Relaxed structures: P63/mmc Mg(0001) on P63/mmc V2AlC(0001)

16 cells of Mg(0001) on 19 of V2AlC(0001), with [2-1-10] along [7-810]; the film is strained by −0.1% and −0.1% in the plane and +0.2% along its normal. The learned potential PET-MAD placed the film on the substrate, for up to three pairs of terminations. DFT then relaxed up to 6 Å on each side of the interface, with the rest of the substrate held and the rest of the film rigid, and the same atoms of each slab alone.

The interface (Al38C38Mg80V76), relaxed in r2SCAN+rVV10:
232
Lattice="-1.4399 -12.4696 0 10.0791 -7.4818 0 0 0 38.4" pbc="T T F"
Al 8.641 -18.285 7.289
Al 4.321 -15.791 7.289
Al 7.201 -15.791 7.289
Al 0.001 -13.297 7.289
Al 2.881 -13.297 7.289
Al 5.761 -13.297 7.289
Al 8.641 -13.297 7.289
Al 1.441 -10.803 7.289
Al 4.321 -10.803 7.289
Al 7.201 -10.803 7.289
Al 0.001 -8.309 7.289
Al 2.881 -8.309 7.289
Al 5.761 -8.309 7.289
Al 8.641 -8.309 7.289
Al 1.441 -5.815 7.289
Al 4.321 -5.815 7.289
Al 7.201 -5.815 7.289
Al 0.001 -3.321 7.289
Al 2.881 -3.321 7.289
V 5.76 -16.624 9.494
V 8.64 -16.624 9.494
V 1.441 -14.13 9.494
V 4.32 -14.13 9.494
V 7.2 -14.13 9.494
V 0.001 -11.636 9.494
V 2.881 -11.636 9.494
V 5.76 -11.636 9.494
V 8.64 -11.636 9.494
V 1.441 -9.143 9.494
V 4.32 -9.143 9.494
V 7.2 -9.143 9.494
V 0.001 -6.649 9.494
V 2.881 -6.649 9.494
V 5.76 -6.649 9.494
V 8.64 -6.649 9.494
V 1.441 -4.155 9.494
V 4.32 -4.155 9.494
V 0.001 -1.661 9.494
C 7.199 -17.454 10.617
C 2.88 -14.96 10.617
C 5.76 -14.96 10.617
C 8.639 -14.96 10.617
C -1.44 -12.466 10.617
C 1.44 -12.466 10.617
C 4.32 -12.466 10.617
C 7.199 -12.466 10.617
C 0 -9.972 10.617
C 2.88 -9.972 10.617
C 5.76 -9.972 10.617
C 8.639 -9.972 10.617
C 1.44 -7.478 10.617
C 4.32 -7.478 10.617
C 7.199 -7.478 10.617
C 0 -4.984 10.617
C 2.88 -4.984 10.617
C 5.76 -4.984 10.617
C 1.44 -2.49 10.617
V 8.64 -18.286 11.749
V 4.32 -15.792 11.749
V 7.2 -15.792 11.749
V 0 -13.298 11.749
V 2.88 -13.298 11.749
V 5.76 -13.298 11.749
V 8.64 -13.298 11.749
V 1.44 -10.804 11.749
V 4.32 -10.804 11.749
V 7.2 -10.804 11.749
V 0 -8.31 11.749
V 2.88 -8.31 11.749
V 5.76 -8.31 11.749
V 8.64 -8.31 11.749
V 1.44 -5.817 11.749
V 4.32 -5.816 11.749
V 7.2 -5.816 11.749
V 0 -3.323 11.749
V 2.88 -3.323 11.749
Al 5.76 -16.626 13.898
Al 8.639 -16.626 13.898
Al 1.44 -14.132 13.898
Al 4.32 -14.132 13.898
Al 7.199 -14.132 13.898
Al 0 -11.638 13.898
Al 2.88 -11.638 13.898
Al 5.76 -11.638 13.898
Al 8.639 -11.638 13.898
Al 1.44 -9.144 13.898
Al 4.32 -9.144 13.898
Al 7.199 -9.144 13.898
Al 0 -6.651 13.898
Al 2.88 -6.651 13.898
Al 5.76 -6.651 13.898
Al 8.639 -6.651 13.898
Al 1.44 -4.157 13.898
Al 4.32 -4.157 13.898
Al 0 -1.663 13.898
V 8.64 -18.292 16.045
V 5.758 -13.306 16.043
V 1.438 -5.822 16.046
V 4.313 -15.8 16.059
V 7.2 -15.792 16.055
V 0.004 -13.306 16.059
V 2.879 -13.306 16.064
V 8.647 -13.308 16.052
V 1.45 -10.816 16.056
V 4.323 -10.801 16.057
V 7.204 -10.804 16.053
V -0.006 -8.319 16.055
V 2.881 -8.321 16.056
V 5.761 -8.313 16.074
V 8.63 -8.314 16.058
V 4.325 -5.829 16.054
V 7.197 -5.822 16.059
V 0.003 -3.32 16.056
V 2.884 -3.324 16.063
C 7.211 -17.424 17.181
C 2.872 -14.983 17.215
C 5.728 -14.96 17.18
C 8.637 -14.964 17.21
C 1.463 -12.478 17.203
C 7.22 -12.497 17.173
C 4.329 -12.448 17.194
C 0.009 -10.008 17.179
C 2.881 -9.965 17.185
C 5.771 -9.971 17.21
C 8.626 -9.99 17.185
C 1.405 -7.492 17.185
C 4.304 -7.49 17.209
C 7.2 -7.471 17.221
C 10.059 -7.487 17.193
C 0.023 -4.971 17.178
C 2.893 -4.995 17.192
C 5.776 -5.005 17.183
C 1.43 -2.474 17.201
V 5.82 -11.652 18.23
V 2.821 -6.671 18.233
V 8.639 -6.583 18.25
V 5.761 -16.61 18.285
V 8.696 -16.637 18.277
V 7.153 -14.173 18.272
V 1.434 -14.142 18.316
V 4.274 -14.097 18.265
V 0.003 -11.705 18.25
V 8.657 -11.675 18.276
V 2.899 -11.598 18.294
V 1.416 -9.161 18.28
V 4.319 -9.157 18.306
V 7.216 -9.134 18.31
V 5.731 -6.665 18.31
V -0.023 -6.603 18.287
V 4.362 -4.211 18.285
V 1.484 -4.121 18.261
V -0.062 -1.669 18.281
Mg 7.488 -16.528 20.744
Mg 2.475 -12.884 20.748
Mg 8.222 -10.336 20.731
Mg 2.843 -9.64 20.724
Mg 5.768 -8.436 20.742
Mg 0.362 -7.847 20.741
Mg 6.189 -5.303 20.736
Mg 1.178 -1.547 20.747
Mg 5.16 -14.72 20.762
Mg 7.98 -13.359 20.755
Mg 5.167 -11.523 20.829
Mg -0.067 -10.762 20.782
Mg 8.655 -7.43 20.81
Mg 3.457 -6.458 20.831
Mg 0.639 -4.822 20.756
Mg 3.493 -3.362 20.759
Mg 6.497 -18.01 23.344
Mg 3.943 -16.151 23.328
Mg 7.175 -11.769 23.347
Mg 1.809 -11.136 23.329
Mg 2.153 -8.002 23.34
Mg -0.018 -3.027 23.316
Mg 6.843 -14.877 23.361
Mg 1.432 -14.256 23.386
Mg 4.291 -13.042 23.366
Mg -1.06 -12.383 23.357
Mg 4.657 -9.86 23.369
Mg -0.727 -9.249 23.373
Mg 7.54 -8.679 23.378
Mg 5.084 -6.774 23.382
Mg -0.37 -6.157 23.368
Mg 2.504 -4.887 23.36
Mg 7.555 -16.549 25.942
Mg 5.036 -14.678 25.942
Mg 7.915 -13.431 25.942
Mg 2.516 -12.808 25.942
Mg 5.396 -11.561 25.942
Mg -0.004 -10.937 25.942
Mg 8.275 -10.314 25.942
Mg 2.876 -9.69 25.942
Mg 5.756 -8.444 25.942
Mg 0.356 -7.82 25.942
Mg 8.635 -7.197 25.942
Mg 3.236 -6.573 25.942
Mg 6.115 -5.326 25.942
Mg 0.716 -4.703 25.942
Mg 3.596 -3.456 25.942
Mg 1.076 -1.585 25.942
Mg 6.475 -18.006 28.54
Mg 3.955 -16.136 28.54
Mg 6.835 -14.889 28.54
Mg 1.435 -14.266 28.54
Mg 4.315 -13.019 28.54
Mg -1.085 -12.395 28.54
Mg 7.195 -11.772 28.54
Mg 1.795 -11.148 28.54
Mg 4.675 -9.901 28.54
Mg -0.724 -9.278 28.54
Mg 7.555 -8.654 28.54
Mg 2.155 -8.031 28.54
Mg 5.035 -6.784 28.54
Mg -0.364 -6.16 28.54
Mg 2.515 -4.913 28.54
Mg -0.005 -3.043 28.54
Mg 7.555 -16.549 31.159
Mg 5.035 -14.679 31.159
Mg 7.915 -13.432 31.159
Mg 2.515 -12.808 31.159
Mg 5.395 -11.561 31.159
Mg -0.004 -10.938 31.159
Mg 8.275 -10.314 31.159
Mg 2.875 -9.691 31.159
Mg 5.755 -8.444 31.159
Mg 0.356 -7.82 31.159
Mg 8.635 -7.197 31.159
Mg 3.235 -6.573 31.159
Mg 6.115 -5.326 31.159
Mg 0.716 -4.703 31.159
Mg 3.595 -3.456 31.159
Mg 1.076 -1.585 31.159

The strained slab of P63/mmc Mg(0001) alone (Mg80), relaxed in r2SCAN+rVV10:
80
Lattice="-1.4399 -12.4696 0 10.0791 -7.4818 0 0 0 24" pbc="T T F"
Mg 7.55 -16.552 6.787
Mg 5.033 -14.683 6.786
Mg 7.914 -13.435 6.787
Mg 2.512 -12.812 6.785
Mg 5.394 -11.565 6.789
Mg -0.007 -10.941 6.787
Mg 8.272 -10.316 6.784
Mg 2.873 -9.695 6.784
Mg 5.752 -8.447 6.786
Mg 0.351 -7.826 6.787
Mg 8.63 -7.2 6.788
Mg 3.231 -6.578 6.788
Mg 6.11 -5.33 6.784
Mg 0.711 -4.707 6.786
Mg 3.591 -3.457 6.786
Mg 1.075 -1.59 6.786
Mg 6.475 -18.004 9.405
Mg 3.954 -16.136 9.404
Mg 6.834 -14.887 9.406
Mg 1.435 -14.264 9.409
Mg 4.315 -13.018 9.406
Mg -1.084 -12.393 9.406
Mg 7.195 -11.77 9.406
Mg 1.797 -11.147 9.404
Mg 4.675 -9.899 9.406
Mg -0.725 -9.276 9.407
Mg 7.554 -8.652 9.407
Mg 2.154 -8.03 9.406
Mg 5.034 -6.783 9.406
Mg -0.365 -6.159 9.407
Mg 2.514 -4.912 9.406
Mg -0.005 -3.04 9.403
Mg 7.553 -16.552 11.999
Mg 5.033 -14.681 11.999
Mg 7.913 -13.434 11.999
Mg 2.513 -12.811 11.999
Mg 5.393 -11.564 11.999
Mg -0.006 -10.94 11.999
Mg 8.273 -10.317 11.999
Mg 2.873 -9.693 11.999
Mg 5.753 -8.446 11.999
Mg 0.354 -7.823 11.999
Mg 8.633 -7.199 11.999
Mg 3.233 -6.576 11.999
Mg 6.113 -5.329 11.999
Mg 0.714 -4.705 11.999
Mg 3.593 -3.458 11.999
Mg 1.074 -1.588 11.999
Mg 6.472 -18.009 14.597
Mg 3.953 -16.139 14.597
Mg 6.832 -14.892 14.597
Mg 1.433 -14.268 14.597
Mg 4.313 -13.021 14.597
Mg -1.087 -12.398 14.597
Mg 7.192 -11.774 14.597
Mg 1.793 -11.151 14.597
Mg 4.673 -9.904 14.597
Mg -0.727 -9.28 14.597
Mg 7.552 -8.657 14.597
Mg 2.153 -8.034 14.597
Mg 5.033 -6.787 14.597
Mg -0.367 -6.163 14.597
Mg 2.513 -4.916 14.597
Mg -0.007 -3.046 14.597
Mg 7.553 -16.552 17.216
Mg 5.033 -14.681 17.216
Mg 7.913 -13.434 17.216
Mg 2.513 -12.811 17.216
Mg 5.393 -11.564 17.216
Mg -0.007 -10.941 17.216
Mg 8.273 -10.317 17.216
Mg 2.873 -9.694 17.216
Mg 5.753 -8.447 17.216
Mg 0.353 -7.823 17.216
Mg 8.633 -7.2 17.216
Mg 3.233 -6.576 17.216
Mg 6.113 -5.329 17.216
Mg 0.713 -4.706 17.216
Mg 3.593 -3.459 17.216
Mg 1.073 -1.588 17.216

The interface (Al38C38Mg80V76), relaxed in r2SCAN+rVV10:
232
Lattice="-1.4399 -12.4696 0 10.0791 -7.4818 0 0 0 38.4" pbc="T T F"
V 8.638 -18.29 7.323
V 4.318 -15.796 7.323
V 7.198 -15.796 7.323
V -0.001 -13.302 7.323
V 2.879 -13.302 7.323
V 5.758 -13.302 7.323
V 8.638 -13.302 7.323
V 1.439 -10.809 7.323
V 4.318 -10.809 7.323
V 7.198 -10.809 7.323
V -0.001 -8.315 7.323
V 2.879 -8.315 7.323
V 5.758 -8.315 7.323
V 8.638 -8.315 7.323
V 1.439 -5.821 7.323
V 4.318 -5.821 7.323
V 7.198 -5.821 7.323
V -0.001 -3.327 7.323
V 2.879 -3.327 7.323
C 7.2 -17.458 8.387
C 2.88 -14.964 8.387
C 5.76 -14.964 8.387
C 8.639 -14.964 8.387
C 1.44 -12.47 8.387
C 4.32 -12.47 8.387
C 7.2 -12.47 8.387
C 0 -9.976 8.387
C 2.88 -9.976 8.387
C 5.76 -9.976 8.387
C 8.639 -9.976 8.387
C 1.44 -7.482 8.387
C 4.32 -7.482 8.387
C 7.2 -7.482 8.387
C 0 -4.989 8.387
C 2.88 -4.989 8.387
C 5.76 -4.989 8.387
C 1.44 -2.495 8.387
C 0 -0.001 8.387
V 5.762 -16.627 9.521
V 8.641 -16.627 9.521
V 1.442 -14.133 9.521
V 4.322 -14.133 9.521
V 7.202 -14.133 9.521
V 0.002 -11.639 9.521
V 2.882 -11.639 9.521
V 5.762 -11.639 9.521
V 8.642 -11.639 9.521
V 1.442 -9.145 9.521
V 4.322 -9.145 9.521
V 7.202 -9.145 9.521
V 0.002 -6.651 9.521
V 2.882 -6.651 9.521
V 5.762 -6.651 9.521
V 8.642 -6.651 9.521
V 1.442 -4.157 9.521
V 4.322 -4.157 9.521
V 0.002 -1.663 9.521
Al 8.639 -18.289 11.673
Al 4.32 -15.795 11.673
Al 7.199 -15.795 11.673
Al 0 -13.301 11.673
Al 2.88 -13.301 11.673
Al 5.76 -13.301 11.673
Al 8.639 -13.301 11.673
Al 1.44 -10.807 11.673
Al 4.32 -10.807 11.673
Al 7.199 -10.807 11.673
Al 0 -8.313 11.673
Al 2.88 -8.313 11.673
Al 5.76 -8.313 11.673
Al 8.639 -8.313 11.673
Al 1.44 -5.819 11.673
Al 4.32 -5.819 11.673
Al 7.199 -5.819 11.673
Al 0 -3.325 11.673
Al 2.88 -3.325 11.673
V 5.756 -16.628 13.823
V 8.638 -16.627 13.817
V 1.441 -14.134 13.817
V 4.319 -14.134 13.817
V 7.199 -14.133 13.819
V 0.001 -11.64 13.818
V 2.88 -11.637 13.819
V 5.761 -11.639 13.817
V 8.639 -11.639 13.822
V 1.438 -9.146 13.818
V 4.32 -9.144 13.818
V 7.199 -9.145 13.818
V -0.001 -6.65 13.817
V 2.881 -6.652 13.818
V 8.637 -6.651 13.818
V 5.761 -6.649 13.823
V 1.439 -4.158 13.819
V 4.321 -4.16 13.822
V -0.001 -1.665 13.817
C 7.201 -17.457 14.949
C 2.878 -14.964 14.948
C 8.64 -14.964 14.947
C 1.443 -12.47 14.948
C 4.322 -12.467 14.946
C 7.202 -12.476 14.95
C 0 -9.981 14.947
C 2.877 -9.974 14.949
C 5.761 -9.978 14.946
C 1.436 -7.481 14.945
C 4.32 -7.485 14.95
C 2.882 -4.994 14.949
C 1.439 -2.495 14.947
C 0 -0.005 14.945
C 5.754 -14.965 14.95
C 8.634 -9.977 14.95
C 7.201 -7.478 14.95
C 0.003 -4.984 14.951
C 5.76 -4.99 14.96
V 8.637 -18.296 16.066
V 4.309 -15.793 16.081
V 7.195 -15.789 16.066
V 0.003 -13.301 16.064
V 2.888 -13.3 16.067
V 5.758 -13.3 16.068
V 8.649 -13.302 16.073
V 1.438 -10.809 16.078
V 4.317 -10.803 16.067
V 7.193 -10.818 16.074
V -0.002 -8.32 16.066
V 2.871 -8.308 16.067
V 5.765 -8.315 16.065
V 8.638 -8.313 16.069
V 1.44 -5.819 16.069
V 4.319 -5.828 16.079
V 7.207 -5.815 16.081
V -0.007 -3.317 16.076
V 2.877 -3.332 16.065
Al 8.579 -16.66 18.148
Al 1.498 -14.16 18.147
Al 5.744 -16.541 18.213
Al 4.347 -14.136 18.232
Al 7.255 -14.083 18.183
Al 0.001 -11.651 18.217
Al 5.665 -11.656 18.21
Al 2.892 -11.637 18.216
Al 8.644 -11.643 18.228
Al 7.203 -9.22 18.179
Al 1.427 -9.15 18.217
Al 4.313 -9.067 18.154
Al 0.062 -6.728 18.206
Al 5.848 -6.681 18.208
Al 8.631 -6.679 18.231
Al 2.863 -6.626 18.234
Al 4.252 -4.22 18.209
Al 1.378 -4.125 18.181
Al 0.031 -1.572 18.214
Mg 8.649 -19.585 20.697
Mg 6.163 -17.773 20.703
Mg 3.69 -15.765 20.705
Mg 6.44 -14.662 20.741
Mg 9.248 -13.315 20.7
Mg 3.993 -12.708 20.698
Mg 6.939 -11.356 20.698
Mg 1.464 -10.833 20.684
Mg 7.195 -8.243 20.747
Mg 1.822 -7.709 20.698
Mg 4.616 -6.456 20.706
Mg 2.281 -4.626 20.737
Mg -0.275 -2.848 20.695
Mg 1.016 -13.915 20.815
Mg 4.366 -9.699 20.803
Mg -0.961 -8.908 20.808
Mg 7.934 -17.901 23.297
Mg 5.435 -16.043 23.311
Mg 8.297 -14.776 23.315
Mg 2.914 -14.163 23.301
Mg 5.786 -12.896 23.277
Mg 0.368 -12.263 23.311
Mg 8.663 -11.665 23.311
Mg 3.251 -11.067 23.313
Mg 6.156 -9.783 23.316
Mg 0.774 -9.168 23.315
Mg 9.039 -8.56 23.278
Mg 3.628 -7.918 23.299
Mg 6.487 -6.678 23.308
Mg 1.087 -6.061 23.277
Mg 3.988 -4.788 23.307
Mg 1.469 -2.945 23.317
Mg 8.664 -19.563 25.883
Mg 6.144 -17.693 25.883
Mg 9.024 -16.446 25.883
Mg 3.625 -15.822 25.883
Mg 6.505 -14.576 25.883
Mg 1.105 -13.952 25.883
Mg 9.384 -13.329 25.883
Mg 3.985 -12.705 25.883
Mg 6.864 -11.458 25.883
Mg 1.465 -10.835 25.883
Mg 9.744 -10.211 25.883
Mg 4.345 -9.588 25.883
Mg 7.224 -8.341 25.883
Mg 1.825 -7.717 25.883
Mg 4.705 -6.47 25.883
Mg 2.185 -4.6 25.883
Mg 7.944 -17.904 28.482
Mg 5.424 -16.033 28.482
Mg 8.304 -14.786 28.482
Mg 2.904 -14.163 28.482
Mg 5.784 -12.916 28.482
Mg 0.384 -12.292 28.482
Mg 8.664 -11.669 28.482
Mg 3.264 -11.045 28.482
Mg 6.144 -9.798 28.482
Mg 0.744 -9.175 28.482
Mg 9.024 -8.551 28.482
Mg 3.624 -7.928 28.482
Mg 6.504 -6.681 28.482
Mg 1.104 -6.057 28.482
Mg 3.984 -4.81 28.482
Mg 1.464 -2.94 28.482
Mg 8.664 -19.564 31.1
Mg 6.144 -17.693 31.1
Mg 9.024 -16.446 31.1
Mg 3.624 -15.823 31.1
Mg 6.504 -14.576 31.1
Mg 1.105 -13.952 31.1
Mg 9.384 -13.329 31.1
Mg 3.984 -12.705 31.1
Mg 6.864 -11.458 31.1
Mg 1.464 -10.835 31.1
Mg 9.744 -10.211 31.1
Mg 4.344 -9.588 31.1
Mg 7.224 -8.341 31.1
Mg 1.824 -7.718 31.1
Mg 4.704 -6.471 31.1
Mg 2.184 -4.6 31.1
